Relaxed structures: I41/amd Sn(100) on P63/mcm Zr5Al3C(10-10)

5 cells of Sn(100) on 2 of Zr5Al3C(10-10), with [010] along [0001]; the film is strained by +4.2% and −3.8% in the plane and +0.6% along its normal. The learned potential PET-MAD placed the film on the substrate, for up to three pairs of terminations. DFT then relaxed up to 6 Å on each side of the interface, with the rest of the substrate held and the rest of the film rigid, and the same atoms of each slab alone.

The interface (Al24C8Sn40Zr40), relaxed in r2SCAN+rVV10:
112
Lattice="5.6168 0 0 0 16.5938 0 0 0 38.4" pbc="T T F"
Al 1.403 2.499 7.263
Al 4.21 5.797 7.268
Al 1.403 10.796 7.263
Al 4.21 14.094 7.268
Zr 0.007 -0.001 7.765
Zr 2.806 0.001 7.761
Zr 0.007 8.296 7.765
Zr 2.806 8.298 7.761
Zr 4.216 3.215 8.585
Zr 1.41 5.079 8.585
Zr 4.216 11.512 8.585
Zr 1.41 13.376 8.585
Al 4.211 0.798 10.125
Zr 1.406 2.278 10.134
Zr 4.217 6.014 10.135
Al 1.407 7.496 10.128
Al 4.211 9.095 10.125
Zr 1.406 10.575 10.134
Zr 4.217 14.31 10.135
Al 1.407 15.793 10.128
C 0.001 4.146 10.167
C 2.81 4.147 10.165
C 0.001 12.443 10.167
C 2.81 12.444 10.165
Zr 4.214 3.213 11.758
Zr 1.407 5.08 11.759
Zr 4.214 11.51 11.758
Zr 1.407 13.377 11.759
Zr 0 0 12.527
Zr 2.808 0 12.527
Zr 0 8.297 12.527
Zr 2.808 8.297 12.527
Al 1.404 2.486 13.011
Al 4.213 5.811 13.011
Al 1.404 10.783 13.011
Al 4.213 14.107 13.011
Al 4.213 1.662 14.438
Al 1.404 6.635 14.438
Al 4.213 9.959 14.438
Al 1.404 14.932 14.438
Zr 0 4.148 14.922
Zr 2.808 4.148 14.922
Zr 0 12.445 14.922
Zr 2.808 12.445 14.922
Zr 4.212 7.345 15.63
Zr 1.404 9.249 15.63
Zr 1.404 0.937 15.757
Zr 4.212 15.657 15.757
C 0 8.297 17.19
C 2.808 8.297 17.189
Al 4.212 4.884 17.339
Zr 1.404 6.438 17.294
Zr 4.212 10.156 17.294
Al 1.404 11.71 17.34
C -0.001 0 17.359
C 2.808 0 17.359
Zr 4.212 1.866 17.351
Al 1.404 3.389 17.42
Al 4.212 13.206 17.42
Zr 1.404 14.729 17.351
Zr 4.212 7.306 18.71
Zr 1.404 9.289 18.71
Zr 1.404 0.933 18.946
Zr 4.212 15.662 18.946
Zr 2.81 4.358 19.845
Zr 5.614 4.357 19.845
Zr 0.002 12.238 19.844
Zr 2.805 12.237 19.845
Al 4.212 1.816 20.123
Al 1.403 6.946 20.117
Al 4.213 9.65 20.117
Al 1.404 14.78 20.123
Sn 4.211 6.909 21.684
Sn 1.403 9.688 21.684
Sn 1.403 2.509 21.892
Sn 4.211 14.088 21.892
Sn 4.211 0.392 22.423
Sn 4.212 3.663 22.433
Sn 1.403 5.583 22.398
Sn 4.212 11.014 22.398
Sn 1.403 12.934 22.433
Sn 1.403 16.205 22.421
Sn 4.212 7.517 24.876
Sn 1.403 9.082 24.874
Sn 1.403 2.391 25.075
Sn 4.211 14.208 25.076
Sn 4.211 4.298 25.243
Sn 1.403 5.592 25.236
Sn 4.212 11.007 25.237
Sn 1.403 12.301 25.242
Sn 4.211 1.041 25.288
Sn 1.403 15.559 25.286
Sn 4.21 0.638 28.153
Sn 1.401 2.686 28.152
Sn 4.21 3.957 28.153
Sn 1.401 6.005 28.152
Sn 4.21 7.275 28.153
Sn 1.401 9.324 28.152
Sn 4.21 10.594 28.153
Sn 1.401 12.643 28.152
Sn 4.21 13.913 28.153
Sn 1.401 15.961 28.152
Sn 4.213 0.932 31.119
Sn 1.406 2.396 31.118
Sn 4.213 4.251 31.119
Sn 1.406 5.715 31.118
Sn 4.213 7.569 31.119
Sn 1.406 9.033 31.118
Sn 4.213 10.888 31.119
Sn 1.406 12.352 31.118
Sn 4.213 14.207 31.119
Sn 1.406 15.671 31.118

The strained slab of I41/amd Sn(100) alone (Sn40), relaxed in r2SCAN+rVV10:
40
Lattice="5.6168 0 0 0 16.5938 0 0 0 22.4" pbc="T T F"
Sn 4.211 0.889 6.8
Sn 1.403 2.449 6.799
Sn 4.211 4.208 6.799
Sn 1.403 5.768 6.799
Sn 4.211 7.527 6.8
Sn 1.402 9.087 6.799
Sn 4.21 10.845 6.8
Sn 1.402 12.405 6.798
Sn 4.211 14.165 6.799
Sn 1.403 15.724 6.799
Sn 4.21 0.936 9.727
Sn 1.402 2.402 9.726
Sn 4.21 4.255 9.726
Sn 1.402 5.721 9.726
Sn 4.21 7.574 9.726
Sn 1.401 9.04 9.726
Sn 4.21 10.892 9.726
Sn 1.401 12.358 9.726
Sn 4.21 14.211 9.726
Sn 1.402 15.677 9.726
Sn 4.212 0.644 12.677
Sn 1.403 2.692 12.675
Sn 4.212 3.963 12.677
Sn 1.403 6.011 12.675
Sn 4.212 7.281 12.677
Sn 1.403 9.33 12.675
Sn 4.212 10.6 12.677
Sn 1.403 12.649 12.675
Sn 4.212 13.919 12.677
Sn 1.403 15.967 12.675
Sn 4.215 0.938 15.643
Sn 1.407 2.402 15.642
Sn 4.215 4.257 15.643
Sn 1.407 5.721 15.642
Sn 4.215 7.575 15.643
Sn 1.407 9.039 15.642
Sn 4.215 10.894 15.643
Sn 1.407 12.358 15.642
Sn 4.215 14.213 15.643
Sn 1.407 15.677 15.642
